Relaxed surfaces of CuInP2Se6 (P-31c)

Miller indices refer to the conventional cell with roughly a = 6.5 Å, c = 14.0 Å. A slab's termination, or an adsorbate's site, needn't be the most stable one. Unless it was free, the lattice is the bulk crystal's, which may come from another functional.

A (0001) slab (2 Cu, 2 In, 4 P and 12 Se atoms), relaxed in r2SCAN+rVV10 with the first 8 atoms held:
20
Lattice="6.3696 0 0 -3.1848 5.5163 0 0 0 24.3986" pbc="T T F"
P 3.185 1.839 9.992
Se 1.066 1.917 10.567
Se -2.058 3.635 10.567
Se 0.992 5.481 10.567
Se 2.193 0.036 13.831
Se 5.242 1.881 13.831
Se 2.119 3.599 13.831
P 0 3.678 14.407
Se -1.07 1.92 7.172
Se 2.056 3.63 7.172
Se -0.987 5.482 7.172
P 3.185 1.839 7.748
In 0 0 8.865
Cu 0 3.678 8.87
In 0 0 15.534
Cu 3.185 1.839 15.529
P 0 3.678 16.651
Se 4.172 0.034 17.226
Se 1.128 1.887 17.226
Se 4.254 3.596 17.226

A (10-13) slab (8 Cu, 8 In, 16 P and 48 Se atoms), relaxed in r2SCAN+rVV10 with the first 40 atoms held:
80
Lattice="6.3696 0 0 3.1848 21.245 0 0 0 30.1932" pbc="T T F"
Se 8.489 15.168 11.707
Cu 3.185 17.604 11.926
Se 4.177 20.074 12.118
P 6.37 15.468 12.204
Se 5.304 3.707 12.381
In 6.37 6.266 12.502
Se 7.497 8.796 12.646
P 3.185 4.129 12.78
Se 5.378 13.647 12.931
Se 7.497 18.636 13.276
Se 2.058 2.369 13.458
Se 4.177 7.359 13.803
P 6.37 16.876 13.954
Se 2.058 12.209 14.088
In 3.185 14.74 14.232
Se 4.251 17.298 14.353
P 3.185 5.538 14.53
Se 5.378 0.931 14.616
Cu 6.37 3.401 14.808
Se 1.066 5.838 15.027
Se 5.304 10.871 15.166
Cu 6.37 13.307 15.385
Se 7.362 15.777 15.577
P 3.185 11.171 15.663
Se 5.304 20.655 15.84
In 3.185 1.969 15.961
Se 4.312 4.499 16.105
P 3.185 21.077 16.239
Se 2.193 9.35 16.39
Se 4.312 14.339 16.735
Se 8.427 19.317 16.918
Se 0.992 3.062 17.262
P 3.185 12.579 17.413
Se 5.242 7.912 17.547
In 6.37 10.443 17.691
Se 7.435 13.001 17.812
P 6.37 1.241 17.989
Se 5.378 17.879 18.075
Cu 6.37 20.349 18.267
Se 4.251 1.541 18.487
Se 8.119 20.91 7.331
Se 4.86 9.82 7.869
Se 5.043 19.343 8.145
Se 1.44 7.839 8.526
P 9.342 19.836 8.734
Cu 3.112 0.055 8.977
P 5.93 8.553 9.317
In 2.894 9.831 9.577
Se 8.451 17.985 9.585
Se 1.288 1.61 9.675
Se 4.664 6.958 10.184
Se 7.484 11.643 10.265
P 0.083 0.001 10.456
Se 5.217 16.476 10.646
In 6.3 19.114 10.752
Se 4.374 0.466 11.058
Se 2.142 5.161 11.144
P 6.36 9.946 11.082
Cu 3.319 8.311 11.754
Se 4.387 10.559 11.813
Se 1.982 6.15 18.38
Cu 3.051 8.397 18.439
Se 4.227 11.547 19.049
P 6.38 6.762 19.111
Se 8.365 16.242 19.135
In 3.255 18.84 19.441
Se 1.152 0.233 19.548
P 6.286 16.708 19.737
Se 5.256 5.066 19.928
Se 1.706 9.75 20.009
Se 5.082 15.098 20.518
In 3.475 6.878 20.616
Se 7.473 19.969 20.608
P 6.809 8.156 20.877
Cu 3.258 16.653 21.216
P 6.582 18.118 21.459
Se 4.93 8.87 21.667
Se 4.511 18.61 22.048
Se 1.51 6.888 22.324
Se 7.805 17.043 22.863
